Relaxed structures: Imm2 Cu2SnTe3(101) on P63/mmc Ru(0001)

1 cell of Cu2SnTe3(101) on 7 of Ru(0001), with [1-1-1] along [5-4-10]; the film is strained by −4.0% and −4.3% in the plane and +3.5% along its normal. The learned potential PET-MAD placed the film on the substrate, for up to three pairs of terminations. DFT then relaxed up to 6 Å on each side of the interface, with the rest of the substrate held and the rest of the film rigid, and the same atoms of each slab alone.

The interface (8 Cu, 42 Ru, 4 Sn and 12 Te atoms), relaxed in r2SCAN+rVV10:
66
Lattice="-1.3496 7.0126 0 -5.3983 -4.6751 0 0 0 38.4" pbc="T T F"
Ru -5.397 -3.118 6.696
Ru -4.048 -0.78 6.696
Ru -1.349 -0.78 6.696
Ru -5.397 1.557 6.696
Ru -2.698 1.557 6.696
Ru -4.048 3.895 6.696
Ru -1.349 3.895 6.696
Ru -5.398 -1.558 8.748
Ru -2.699 -1.558 8.748
Ru -4.049 0.779 8.748
Ru -1.349 0.78 8.748
Ru -5.398 3.117 8.748
Ru -2.699 3.117 8.748
Ru -1.349 5.455 8.748
Ru -5.399 -3.118 10.9
Ru -4.049 -0.78 10.9
Ru -1.35 -0.78 10.9
Ru -5.399 1.557 10.9
Ru -2.7 1.557 10.9
Ru -4.049 3.895 10.9
Ru -1.35 3.895 10.9
Ru -2.696 -1.56 13.035
Ru -1.353 0.779 13.046
Ru -5.395 3.114 13.047
Ru -2.704 3.121 13.038
Ru -1.35 5.46 13.043
Ru -5.397 -1.56 13.053
Ru -4.055 0.782 13.058
Ru -5.399 -3.128 15.152
Ru -4.038 -0.781 15.166
Ru -1.361 -0.782 15.153
Ru -5.404 1.555 15.199
Ru -2.699 1.566 15.156
Ru -4.054 3.902 15.167
Ru -1.343 3.914 15.15
Ru -5.398 -1.518 17.21
Ru -2.671 -1.543 17.206
Ru -4.065 0.752 17.244
Ru -1.381 0.769 17.233
Ru -2.694 3.125 17.18
Ru -5.377 3.117 17.275
Ru -1.374 5.43 17.265
Te -5.435 -3.02 19.386
Cu -1.542 -0.631 19.388
Cu -5.494 -0.094 19.38
Sn -3.837 2.667 19.516
Te -3.486 0.246 20.914
Te -2.135 4.524 20.93
Sn -4.446 -3.566 22.96
Cu -3.377 0.429 23.434
Cu -2.033 4.329 23.445
Te -1.55 1.978 24.205
Te -5.59 1.004 24.44
Te -2.783 -1.769 24.45
Cu -3.001 -1.831 26.975
Cu -5.735 1.184 26.958
Sn -1.526 1.969 27.069
Te -4.044 2.837 27.888
Te -5.083 -0.977 28.079
Te -1.147 -0.533 28.076
Cu -5.238 -1.127 30.617
Cu -1.181 -0.319 30.614
Sn -3.89 2.783 30.798
Te -4.971 -3.387 31.723
Te -3.404 0.25 31.689
Te -1.943 4.472 31.685

The strained slab of Imm2 Cu2SnTe3(101) alone (8 Cu, 4 Sn and 12 Te atoms), relaxed in r2SCAN+rVV10:
24
Lattice="-1.3496 7.0126 0 -5.3983 -4.6751 0 0 0 25.92" pbc="T T F"
Sn -3.635 2.724 6.601
Te -4.666 -3.466 8.032
Cu -5.168 -1.079 7.958
Cu -1.137 -0.358 7.957
Te -3.37 0.51 8.355
Te -2.061 4.294 8.362
Sn -4.55 -3.503 10.893
Cu -3.39 0.424 10.888
Cu -2.028 4.387 10.896
Te -1.691 2.053 11.756
Te -2.764 -1.75 11.999
Te -5.571 1.023 11.988
Cu -2.982 -1.812 14.523
Cu -5.716 1.203 14.507
Sn -1.507 1.988 14.617
Te -4.024 2.856 15.437
Te -5.064 -0.958 15.627
Te -1.128 -0.514 15.624
Cu -5.219 -1.108 18.165
Cu -1.162 -0.3 18.163
Sn -3.871 2.802 18.346
Te -3.384 0.269 19.237
Te -1.924 4.492 19.233
Te -4.952 -3.368 19.271
